Relaxed structures from a DFT study of gaseous MoCl2(NMe2); name: dichloro(dimethylamido)molybdenum

They can include metastable forms and fragments. An ion may have rearranged or come apart. Learned potentials proposed many of the starting structures.

The neutral form of MoCl2(NMe2) (2 C, 2 Cl, 6 H, 1 Mo and 1 N atoms, quartet), relaxed in ωB97X-D3(BJ):
12
pbc="F F F"
Mo -1.527 -0.162 1.069
Cl -3.527 -0.02 -0.034
Cl -1.134 -0.498 3.298
C 0.647 -1.137 -0.637
N 0.004 0.003 -0.004
C 0.648 1.28 -0.27
H 0.11 -2.057 -0.392
H 0.651 -1.02 -1.726
H 1.681 -1.238 -0.29
H 0.113 2.086 0.238
H 1.683 1.272 0.091
H 0.652 1.492 -1.344

The cation of MoCl2(NMe2) (2 C, 2 Cl, 6 H, 1 Mo and 1 N atoms, charge +1, triplet), relaxed in ωB97X-D3(BJ):
12
pbc="F F F"
Mo -1.398 -0.412 1.027
Cl -2.565 -2.255 0.777
Cl -2.107 0.886 2.65
C 0.489 -0.879 -1.103
N 0.036 0.01 -0.026
C 0.792 1.255 0.163
H -0.139 -1.771 -1.152
H 0.429 -0.343 -2.053
H 1.521 -1.175 -0.905
H 0.369 1.837 0.984
H 1.83 1.006 0.393
H 0.743 1.841 -0.757

The anion of MoCl2(NMe2) (2 C, 2 Cl, 6 H, 1 Mo and 1 N atoms, charge -1, quintet), relaxed in ωB97X-D3(BJ):
12
pbc="F F F"
Mo -1.646 -0.097 1.233
Cl -2.792 2.012 0.855
Cl -1.45 -2.246 2.35
C 0.936 -1.052 -0.093
N -0.078 -0.033 -0.028
C 0.265 1.116 -0.823
H 0.655 -1.912 0.516
H 1.093 -1.406 -1.13
H 1.919 -0.688 0.265
H -0.516 1.875 -0.757
H 1.218 1.58 -0.498
H 0.396 0.851 -1.889
